Relaxed structures: MoTe2 on WSSe

In the stack, the two sheets are strained by up to about 3% to share a cell.

The stack (Mo7S9Se9Te14W9), relaxed in r2SCAN+rVV10:
48
Lattice="9.5441 0 0 -4.772 8.2654 0 0 0 24.5582" pbc="T T F"
S -0.001 1.837 6.979
S 3.183 1.839 6.979
S 6.361 1.838 6.979
S -1.589 4.593 6.979
S 1.589 4.592 6.979
S 4.773 4.589 6.978
S -3.181 7.348 6.977
S 0 7.345 6.979
S 3.181 7.346 6.978
W 3.183 0.002 8.528
W 6.362 -0.001 8.529
W 9.543 0 8.526
W 1.59 2.756 8.529
W 4.772 2.755 8.532
W 7.952 2.756 8.529
W -3.179 5.51 8.527
W 0.001 5.51 8.532
W 3.182 5.507 8.527
Se 3.182 7.342 10.247
Se -3.182 7.351 10.244
Se -0.005 1.836 10.25
Se 3.178 1.838 10.255
Se 6.364 1.834 10.256
Se -1.589 4.595 10.256
Se 1.591 4.591 10.256
Se 4.777 4.594 10.251
Se 0 7.347 10.256
Te 4.402 0.957 13.986
Te 0.997 2.14 13.989
Te 7.127 3.317 13.986
Te 3.715 4.499 13.989
Te 0.309 5.68 13.985
Te -3.098 6.857 13.994
Te 3.035 8.047 13.992
Mo 0.311 0.171 15.763
Mo 6.445 1.352 15.764
Mo 3.038 2.531 15.764
Mo -0.372 3.713 15.762
Mo 5.763 4.891 15.763
Mo 2.354 6.074 15.762
Mo -1.052 7.254 15.763
Te 4.4 0.957 17.537
Te 0.992 2.138 17.537
Te 7.127 3.319 17.537
Te 3.718 4.5 17.537
Te 0.31 5.68 17.536
Te -3.099 6.861 17.537
Te 3.037 8.042 17.537
